Relaxed crystal structures

Ce5Ge3C (P63/mcm), relaxed in r2SCAN:
{"group": "P6_3/mcm", "cell": {"a": 8.845, "c": 6.421}, "sites": [["Ce", "4d", "1/3", "2/3", 0], ["Ce", "6g", 0.2255, 0, 0.25], ["Ge", "6g", 0.6033, 0, 0.25], ["C", "2b", 0, 0, 0]]}

Zr5CuIn3 (P-62m), relaxed in r2SCAN:
{"group": "P-62m", "cell": {"a": 8.688, "c": 5.911}, "sites": [["Zr", "3f", 0.257, 0, 0], ["Zr", "3g", 0.7291, 0, 0.5], ["Zr", "4h", "1/3", "2/3", 0.249], ["Cu", "2e", 0, 0, 0.2776], ["In", "3f", 0.6139, 0, 0], ["In", "3g", 0.38, 0, 0.5]]}

Zr5CuIn3 (P-62m), no spin, relaxed in r2SCAN:
{"group": "P-62m", "cell": {"a": 8.688, "c": 5.904}, "sites": [["Zr", "3f", 0.2577, 0, 0], ["Zr", "3g", 0.7294, 0, 0.5], ["Zr", "4h", "1/3", "2/3", 0.2511], ["Cu", "2e", 0, 0, 0.2759], ["In", "3f", 0.6139, 0, 0], ["In", "3g", 0.38, 0, 0.5]]}

Zr5CuIn3 (P-62m), relaxed in PBEsol:
{"group": "P-62m", "cell": {"a": 8.619, "c": 5.809}, "sites": [["Zr", "3f", 0.26, 0, 0], ["Zr", "3g", 0.7294, 0, 0.5], ["Zr", "4h", "1/3", "2/3", 0.2508], ["Cu", "2e", 0, 0, 0.2697], ["In", "3f", 0.6153, 0, 0], ["In", "3g", 0.3795, 0, 0.5]]}

Tb5Ge3C (P63/mcm), relaxed in r2SCAN:
{"group": "P6_3/mcm", "cell": {"a": 8.504, "c": 6.538}, "sites": [["Tb", "4d", "1/3", "2/3", 0], ["Tb", "6g", 0.2206, 0, 0.25], ["Ge", "6g", 0.5893, 0, 0.25], ["C", "2b", 0, 0, 0]]}

Tb5Ge3C (P-31m), no spin, relaxed in r2SCAN:
{"group": "P-31m", "cell": {"a": 8.509, "c": 13.409}, "sites": [["Tb", "2c", "1/3", "2/3", 0], ["Tb", "2d", "1/3", "2/3", 0.5], ["Tb", "4h", "1/3", "2/3", 0.2526], ["Tb", "6k", 0.233, 0, 0.1505], ["Tb", "6k", 0.7642, 0, 0.3697], ["Ge", "6k", 0.5975, 0, 0.1318], ["Ge", "6k", 0.3995, 0, 0.3758], ["C", "2e", 0, 0, 0.0467], ["C", "2e", 0, 0, 0.2715]]}

Tb5Ge3C (C2/m), no spin, relaxed in r2SCAN:
{"group": "C2/m", "cell": {"a": 8.566, "b": 14.764, "c": 13.115, "beta": 89.3}, "sites": [["Tb", "4g", 0, 0.3335, 0], ["Tb", "4h", 0, 0.3358, 0.5], ["Tb", "8j", 0.0068, 0.3302, 0.2513], ["Tb", "4i", 0.2542, 0, 0.147], ["Tb", "8j", 0.8955, 0.1137, 0.1322], ["Tb", "4i", 0.7668, 0, 0.359], ["Tb", "8j", 0.1197, 0.8821, 0.3645], ["Ge", "4i", 0.6077, 0, 0.1306], ["Ge", "8j", 0.7068, 0.298, 0.1291], ["Ge", "4i", 0.4007, 0, 0.3733], ["Ge", "8j", 0.8029, 0.1992, 0.3748], ["C", "4i", 0.0631, 0, 0.0257], ["C", "4i", 0.0057, 0, 0.2589]]}

Hf5Al3C (P63/mcm), relaxed in r2SCAN:
{"group": "P6_3/mcm", "cell": {"a": 8.124, "c": 5.673}, "sites": [["Hf", "4d", "1/3", "2/3", 0], ["Hf", "6g", 0.2239, 0, 0.25], ["Al", "6g", 0.5964, 0, 0.25], ["C", "2b", 0, 0, 0]]}

Zr5Ga3C (P63/mcm), relaxed in r2SCAN:
{"group": "P6_3/mcm", "cell": {"a": 8.155, "c": 5.708}, "sites": [["Zr", "4d", "1/3", "2/3", 0], ["Zr", "6g", 0.225, 0, 0.25], ["Ga", "6g", 0.6005, 0, 0.25], ["C", "2b", 0, 0, 0]]}
